Relaxed structures from a DFT study of the ligand transfer O* + NbF5 → O-NbF4* + F*, which hands F to a top Al atom (originally bonded to 3 O) on bare α-Al2O3(0001)

They can include metastable forms and reference structures, such as a clean host or a free molecule. Learned potentials proposed many of the starting structures, and made any amorphous part.

A slab (Al56F5NbO84), relaxed in r2SCAN+rVV10 with the first 35 atoms held:
146
Lattice="12.5758 0 0 -6.2879 10.891 0 0 0 22.5" pbc="T T F"
Al 0.001 0 6
Al 8.085 1.556 6
Al 3.594 3.112 6
Al -0.897 4.668 6
Al 7.187 6.224 6
Al 2.696 7.78 6
Al -1.796 9.335 6
O 11.002 0.59 6.137
O 1.299 1.069 6.137
O 3.871 1.453 6.137
O 6.511 2.146 6.137
O 9.383 2.625 6.137
O -0.621 3.009 6.137
O 2.019 3.702 6.137
O 4.892 4.181 6.137
O 7.464 4.565 6.137
O -2.472 5.258 6.137
O 0.401 5.737 6.137
O 2.972 6.121 6.137
O 5.612 6.814 6.137
O -4.091 7.293 6.137
O -1.519 7.677 6.137
O 1.121 8.369 6.137
O 3.994 8.848 6.137
O 6.565 9.233 6.137
O -3.37 9.925 6.137
O -0.498 10.404 6.137
O 2.074 10.789 6.137
Al 5.391 1.038 7.002
Al 0.899 2.594 7.002
Al 8.984 4.149 7.002
Al 4.492 5.705 7.002
Al 0.001 7.261 7.002
Al -4.491 8.817 7.002
Al 3.594 10.373 7.002
Al 2.693 0.52 7.284
Al 10.78 2.073 7.285
Al 6.288 3.628 7.282
Al 1.799 5.187 7.284
Al -2.693 6.743 7.278
Al 5.389 8.3 7.283
Al 0.902 9.855 7.28
O 4.268 0.068 8.277
O 6.79 0.565 8.275
O 9.595 0.932 8.273
O -0.212 1.618 8.29
O 2.298 2.117 8.289
O 5.096 2.491 8.285
O 7.867 3.178 8.283
O 10.386 3.671 8.28
O 0.616 4.044 8.283
O 3.378 4.728 8.287
O 5.892 5.22 8.279
O 8.696 5.599 8.279
O -1.109 6.287 8.277
O 1.405 6.779 8.282
O 4.205 7.153 8.282
O 6.972 7.842 8.279
O -3.091 8.345 8.279
O -0.281 8.715 8.271
O 2.486 9.399 8.273
O 4.995 9.899 8.276
O -4.775 10.272 8.288
Al 7.179 6.217 9.149
Al 8.087 1.552 9.168
Al 3.587 3.112 9.186
Al -0.887 4.665 9.159
Al 2.701 7.786 9.176
Al -1.79 9.347 9.15
Al 6.282 10.889 9.186
Al 5.384 1.049 9.585
Al 0.899 2.584 9.599
Al 8.98 4.127 9.599
Al 4.483 5.703 9.588
Al 0.029 7.263 9.592
Al -4.502 8.835 9.6
Al 3.6 10.373 9.583
O -2.287 5.155 10.443
O -1.517 7.901 10.424
O 1.322 8.264 10.445
O -0.69 10.319 10.447
O 8.373 0.102 10.466
O 11.17 0.479 10.488
O 1.12 0.964 10.5
O 3.874 1.654 10.495
O 6.681 2.042 10.47
O 9.194 2.508 10.455
O -0.62 3.218 10.481
O 2.184 3.591 10.496
O 4.709 4.091 10.493
O 7.499 4.792 10.505
O 0.192 5.644 10.493
O 2.974 6.324 10.488
O 5.795 6.694 10.457
O 8.318 7.182 10.45
O 3.819 8.754 10.475
O 6.561 9.452 10.456
O -3.19 9.781 10.513
Al -2.667 6.755 11.231
Al 0.907 9.853 11.438
Al 2.687 0.492 11.512
Al 10.761 2.081 11.479
Al 6.296 3.628 11.484
Al 1.774 5.205 11.503
Al 5.405 8.303 11.463
Al 8.084 1.562 11.743
Al -0.922 4.655 11.744
Al 7.191 6.234 11.719
Al -1.779 9.336 11.729
Al 3.58 3.109 11.77
Al 2.689 7.775 11.759
Al -6.27 10.875 11.776
O 6.827 7.758 12.537
O -0.253 8.919 12.509
O 6.961 0.448 12.598
O 9.596 1.144 12.629
O -0.404 1.527 12.627
O 2.458 1.997 12.643
O 5.106 2.695 12.631
O 7.674 3.073 12.613
O 10.481 3.595 12.585
O 0.588 4.263 12.637
O 3.191 4.644 12.636
O 6.104 5.132 12.634
O -1.317 6.286 12.587
O 1.541 6.694 12.64
O 4.226 7.354 12.609
O 2.299 9.305 12.617
O 5.173 9.776 12.634
O -4.754 10.41 12.649
O -2.189 10.831 12.641
O 8.825 5.829 12.677
O -2.879 8.137 12.708
Al 5.389 1.033 12.773
Al 0.886 2.604 12.8
Al 4.509 5.698 12.775
Al 3.598 10.374 12.764
Al 0.04 7.354 13.094
Al -4.518 8.785 13.13
Al 8.928 4.059 13.159
Nb -2.623 6.566 14.265
F -0.829 7.59 14.635
F -4.231 8.001 14.682
F 8.805 4.771 14.773
F -1.435 5.203 14.764
F -2.742 6.838 16.095

A slab (Al56F5NbO84), relaxed in r2SCAN+rVV10 with the first 35 atoms held:
146
Lattice="12.5758 0 0 -6.2879 10.891 0 0 0 22.5" pbc="T T F"
Al 0.001 0 6
Al 8.085 1.556 6
Al 3.594 3.112 6
Al -0.897 4.668 6
Al 7.187 6.224 6
Al 2.696 7.78 6
Al -1.796 9.335 6
O 11.002 0.59 6.137
O 1.299 1.069 6.137
O 3.871 1.453 6.137
O 6.511 2.146 6.137
O 9.383 2.625 6.137
O -0.621 3.009 6.137
O 2.019 3.702 6.137
O 4.892 4.181 6.137
O 7.464 4.565 6.137
O -2.472 5.258 6.137
O 0.401 5.737 6.137
O 2.972 6.121 6.137
O 5.612 6.814 6.137
O -4.091 7.293 6.137
O -1.519 7.677 6.137
O 1.121 8.369 6.137
O 3.994 8.848 6.137
O 6.565 9.233 6.137
O -3.37 9.925 6.137
O -0.498 10.404 6.137
O 2.074 10.789 6.137
Al 5.391 1.038 7.002
Al 0.899 2.594 7.002
Al 8.984 4.149 7.002
Al 4.492 5.705 7.002
Al 0.001 7.261 7.002
Al -4.491 8.817 7.002
Al 3.594 10.373 7.002
Al 2.694 0.517 7.283
Al 10.782 2.074 7.285
Al 6.291 3.629 7.279
Al 1.797 5.189 7.28
Al -2.694 6.742 7.28
Al 5.39 8.302 7.283
Al 0.9 9.852 7.285
O 4.274 0.065 8.283
O 6.792 0.56 8.285
O 9.605 0.935 8.284
O -0.214 1.616 8.288
O 2.296 2.109 8.277
O 5.103 2.487 8.283
O 7.873 3.169 8.289
O 10.383 3.661 8.282
O 0.609 4.043 8.281
O 3.373 4.735 8.27
O 5.894 5.229 8.279
O 8.695 5.598 8.276
O -1.106 6.289 8.265
O 1.403 6.787 8.275
O 4.209 7.161 8.287
O 6.964 7.848 8.273
O -3.09 8.344 8.277
O -0.285 8.712 8.273
O 2.487 9.399 8.283
O 4.998 9.897 8.289
O -4.782 10.271 8.286
Al 3.576 3.11 9.145
Al 7.187 6.236 9.148
Al 12.572 0.003 9.194
Al 8.103 1.545 9.165
Al -0.9 4.675 9.151
Al 2.691 7.786 9.183
Al -1.792 9.33 9.171
Al 5.381 1.011 9.597
Al 0.883 2.587 9.596
Al 9.013 4.137 9.624
Al 4.475 5.737 9.591
Al 0.014 7.262 9.581
Al -4.493 8.834 9.582
Al 3.613 10.368 9.602
O 4.689 4.086 10.418
O -2.259 5.163 10.417
O 8.297 7.196 10.43
O 8.379 0.1 10.467
O 11.175 0.478 10.509
O 1.119 0.976 10.495
O 3.897 1.683 10.497
O 6.698 2.043 10.463
O 9.166 2.529 10.533
O -0.628 3.208 10.483
O 2.194 3.587 10.457
O 7.47 4.755 10.461
O 0.222 5.648 10.478
O 2.966 6.341 10.457
O 5.808 6.659 10.502
O -1.502 7.875 10.461
O 1.303 8.258 10.471
O 3.826 8.739 10.496
O 6.581 9.427 10.494
O -3.192 9.821 10.477
O -0.683 10.281 10.452
Al 6.243 3.634 11.172
Al -2.697 6.752 11.375
Al 2.709 0.521 11.497
Al 1.813 5.194 11.463
Al 5.402 8.258 11.504
Al 0.898 9.833 11.463
Al 10.738 2.136 11.585
Al 3.572 3.126 11.726
Al -0.885 4.634 11.699
Al 7.259 6.194 11.736
Al 12.568 0.006 11.773
Al 8.1 1.518 11.754
Al 2.715 7.754 11.773
Al -1.783 9.356 11.756
O 6.928 0.428 12.54
O 8.779 5.824 12.519
O 2.491 2.024 12.642
O 5.172 2.75 12.617
O 0.64 4.25 12.596
O 3.235 4.659 12.554
O 6.11 5.025 12.645
O -1.334 6.142 12.642
O 1.563 6.665 12.629
O 4.236 7.297 12.643
O 6.812 7.696 12.633
O -2.906 8.233 12.589
O -0.278 8.883 12.619
O 2.307 9.29 12.621
O 5.183 9.758 12.646
O -4.762 10.469 12.631
O -2.168 10.888 12.622
O 9.595 1.123 12.659
O -0.398 1.535 12.655
O -2.044 3.646 12.664
Al 0.904 2.599 12.825
Al -0.02 7.225 12.826
Al -4.485 8.804 12.776
Al 3.607 10.354 12.789
O 7.621 2.919 12.889
Al 5.411 1.006 13.07
Al 4.469 5.683 13.137
Al -2.783 4.935 13.619
Nb 6.497 3.617 14.124
F 8.153 4.629 14.59
F 5.794 1.663 14.658
F 4.876 4.967 14.704
F -2.034 5.272 15.073
F 6.578 3.486 15.981

A slab (Al56F5NbO84), relaxed in r2SCAN+rVV10 with the first 35 atoms held:
146
Lattice="12.5758 0 0 -6.2879 10.891 0 0 0 22.5" pbc="T T F"
Al 0.001 0 6
Al 8.085 1.556 6
Al 3.594 3.112 6
Al -0.897 4.668 6
Al 7.187 6.224 6
Al 2.696 7.78 6
Al -1.796 9.335 6
O 11.002 0.59 6.137
O 1.299 1.069 6.137
O 3.871 1.453 6.137
O 6.511 2.146 6.137
O 9.383 2.625 6.137
O -0.621 3.009 6.137
O 2.019 3.702 6.137
O 4.892 4.181 6.137
O 7.464 4.565 6.137
O -2.472 5.258 6.137
O 0.401 5.737 6.137
O 2.972 6.121 6.137
O 5.612 6.814 6.137
O -4.091 7.293 6.137
O -1.519 7.677 6.137
O 1.121 8.369 6.137
O 3.994 8.848 6.137
O 6.565 9.233 6.137
O -3.37 9.925 6.137
O -0.498 10.404 6.137
O 2.074 10.789 6.137
Al 5.391 1.038 7.002
Al 0.899 2.594 7.002
Al 8.984 4.149 7.002
Al 4.492 5.705 7.002
Al 0.001 7.261 7.002
Al -4.491 8.817 7.002
Al 3.594 10.373 7.002
Al 2.694 0.513 7.282
Al 10.784 2.074 7.284
Al 6.291 3.631 7.277
Al 1.794 5.19 7.276
Al -2.692 6.741 7.286
Al 5.39 8.301 7.282
Al 0.898 9.853 7.287
O 4.277 0.065 8.287
O 6.792 0.571 8.298
O 9.605 0.937 8.287
O -0.21 1.606 8.282
O 2.298 2.102 8.272
O 5.105 2.487 8.288
O 7.871 3.169 8.288
O 10.382 3.661 8.284
O 0.612 4.04 8.269
O 3.367 4.737 8.26
O 5.89 5.23 8.278
O 8.694 5.598 8.279
O -1.106 6.288 8.268
O 1.4 6.792 8.272
O 4.204 7.165 8.281
O 6.969 7.843 8.279
O -3.089 8.338 8.284
O -0.287 8.716 8.276
O 2.482 9.405 8.286
O 4.997 9.894 8.286
O -4.777 10.263 8.285
Al 3.566 3.113 9.133
Al 8.107 1.554 9.171
Al -0.889 4.67 9.163
Al 7.186 6.235 9.159
Al 2.681 7.789 9.179
Al -1.79 9.33 9.18
Al -6.283 10.88 9.186
Al 5.385 1.017 9.604
Al 0.886 2.575 9.586
Al 9.018 4.151 9.614
Al 4.463 5.75 9.576
Al 0.003 7.262 9.587
Al -4.482 8.811 9.595
Al 3.605 10.367 9.599
O 2.186 3.57 10.445
O 4.649 4.084 10.387
O 7.464 4.753 10.447
O -2.259 5.158 10.428
O 2.959 6.347 10.445
O 8.373 0.121 10.474
O 11.18 0.473 10.494
O 1.129 0.96 10.488
O 3.905 1.679 10.506
O 6.704 2.082 10.51
O 9.158 2.539 10.533
O -0.61 3.202 10.456
O 0.23 5.639 10.462
O 5.8 6.662 10.488
O 8.303 7.176 10.47
O -1.503 7.878 10.479
O 1.294 8.267 10.478
O 3.82 8.744 10.49
O 6.581 9.418 10.491
O -3.186 9.812 10.481
O -0.676 10.296 10.464
Al 6.188 3.691 11.135
Al 1.801 5.19 11.445
Al 2.715 0.504 11.498
Al 10.786 2.091 11.505
Al -2.684 6.705 11.467
Al 5.4 8.252 11.497
Al 0.897 9.865 11.475
Al 3.565 3.111 11.711
Al -0.891 4.652 11.728
Al 8.113 1.557 11.773
Al 7.24 6.177 11.757
Al 2.708 7.769 11.762
Al -1.789 9.333 11.761
Al -6.277 10.872 11.768
O 3.212 4.641 12.515
O 6.949 0.491 12.578
O 9.609 1.133 12.644
O -0.377 1.51 12.633
O 2.503 2.011 12.644
O 5.229 2.749 12.634
O -2.01 3.559 12.564
O 0.641 4.24 12.591
O 6.026 5 12.554
O 8.746 5.707 12.556
O -1.286 6.171 12.621
O 1.578 6.667 12.622
O 4.225 7.307 12.631
O 6.803 7.682 12.64
O -2.914 8.207 12.613
O -0.269 8.921 12.633
O 2.306 9.308 12.619
O 5.181 9.754 12.637
O -4.752 10.444 12.633
O -2.168 10.872 12.621
Al 0.911 2.589 12.807
Al 0.002 7.255 12.792
Al -4.49 8.78 12.81
Al 3.612 10.363 12.8
Al 5.398 0.989 13.099
Al 4.431 5.681 13.085
O 7.819 3.114 13.202
Al 9.309 4.322 13.447
Nb 6.347 3.653 14.24
F 5.655 1.621 14.701
F 4.685 4.898 14.662
F 7.234 5.23 14.716
F 9.639 4.324 15.069
F 6.51 3.355 16.062

A slab (Al56F5NbO84), relaxed in r2SCAN+rVV10 with the first 35 atoms held:
146
Lattice="12.5758 0 0 -6.2879 10.891 0 0 0 22.5" pbc="T T F"
Al 0.001 0 6
Al 8.085 1.556 6
Al 3.594 3.112 6
Al -0.897 4.668 6
Al 7.187 6.224 6
Al 2.696 7.78 6
Al -1.796 9.335 6
O 11.002 0.59 6.137
O 1.299 1.069 6.137
O 3.871 1.453 6.137
O 6.511 2.146 6.137
O 9.383 2.625 6.137
O -0.621 3.009 6.137
O 2.019 3.702 6.137
O 4.892 4.181 6.137
O 7.464 4.565 6.137
O -2.472 5.258 6.137
O 0.401 5.737 6.137
O 2.972 6.121 6.137
O 5.612 6.814 6.137
O -4.091 7.293 6.137
O -1.519 7.677 6.137
O 1.121 8.369 6.137
O 3.994 8.848 6.137
O 6.565 9.233 6.137
O -3.37 9.925 6.137
O -0.498 10.404 6.137
O 2.074 10.789 6.137
Al 5.391 1.038 7.002
Al 0.899 2.594 7.002
Al 8.984 4.149 7.002
Al 4.492 5.705 7.002
Al 0.001 7.261 7.002
Al -4.491 8.817 7.002
Al 3.594 10.373 7.002
Al 2.692 0.523 7.282
Al 10.778 2.074 7.286
Al 6.287 3.628 7.284
Al 1.8 5.185 7.282
Al -2.695 6.74 7.277
Al 5.39 8.3 7.287
Al 0.904 9.856 7.276
O 4.266 0.071 8.272
O 6.787 0.563 8.269
O 9.593 0.927 8.268
O -0.216 1.619 8.284
O 2.294 2.118 8.285
O 5.091 2.492 8.282
O 7.862 3.182 8.284
O 10.383 3.675 8.279
O 0.614 4.046 8.28
O 3.376 4.73 8.286
O 5.892 5.217 8.287
O 8.692 5.603 8.288
O -1.11 6.288 8.278
O 1.41 6.781 8.281
O 4.21 7.151 8.285
O 6.98 7.836 8.297
O -3.092 8.339 8.288
O -0.275 8.719 8.26
O 2.488 9.395 8.272
O 4.997 9.895 8.276
O -4.776 10.268 8.287
Al -1.781 9.359 9.132
Al 8.083 1.548 9.163
Al 3.582 3.114 9.186
Al -0.888 4.663 9.161
Al 7.175 6.206 9.171
Al 2.711 7.787 9.178
Al 6.281 10.89 9.18
Al 5.381 1.058 9.586
Al 0.889 2.589 9.596
Al 8.968 4.118 9.615
Al 4.482 5.698 9.598
Al 0.054 7.264 9.576
Al -4.505 8.832 9.604
Al 3.594 10.37 9.586
O 9.191 2.49 10.43
O -2.31 5.163 10.449
O -1.482 7.935 10.387
O 1.323 8.267 10.444
O -0.695 10.325 10.444
O 8.364 0.094 10.462
O 11.167 0.475 10.481
O 1.108 0.967 10.482
O 3.861 1.655 10.488
O 6.673 2.04 10.457
O -0.632 3.225 10.472
O 2.171 3.596 10.491
O 4.702 4.086 10.495
O 7.502 4.803 10.533
O 0.176 5.649 10.489
O 2.969 6.323 10.488
O 5.8 6.692 10.473
O 8.334 7.157 10.509
O 3.819 8.749 10.476
O 6.561 9.442 10.463
O -3.192 9.783 10.506
Al -2.592 6.8 11.136
Al 0.9 9.848 11.444
Al 2.673 0.51 11.498
Al 10.742 2.085 11.471
Al 6.301 3.617 11.506
Al 1.753 5.201 11.497
Al 5.402 8.294 11.473
Al 8.069 1.558 11.73
Al -1.782 9.362 11.711
Al 3.573 3.113 11.768
Al -0.966 4.645 11.76
Al 7.174 6.2 11.772
Al 2.68 7.772 11.76
Al 6.284 10.888 11.761
O -0.28 8.902 12.514
O 6.945 0.437 12.591
O 9.581 1.137 12.623
O -0.418 1.533 12.617
O 2.44 2.007 12.633
O 5.091 2.685 12.633
O 7.682 3.073 12.565
O 10.448 3.577 12.561
O 0.558 4.271 12.641
O 3.163 4.64 12.637
O 6.061 5.116 12.644
O -1.375 6.287 12.554
O 1.523 6.69 12.63
O 4.215 7.352 12.617
O 6.832 7.742 12.575
O -2.926 8.105 12.635
O 2.29 9.301 12.619
O 5.168 9.775 12.632
O -4.771 10.446 12.621
O -2.203 10.832 12.644
Al 5.382 1.03 12.808
Al 0.867 2.611 12.81
Al 4.476 5.693 12.8
Al 3.589 10.37 12.785
Al 0.013 7.327 13.084
Al -4.537 8.835 13.098
O 8.672 5.684 13.194
Al 8.964 3.793 13.448
Nb -2.701 6.685 14.239
F -1.779 5.128 14.716
F -0.79 7.499 14.661
F -4.123 8.293 14.7
F 8.78 3.543 15.074
F -3.028 6.703 16.063
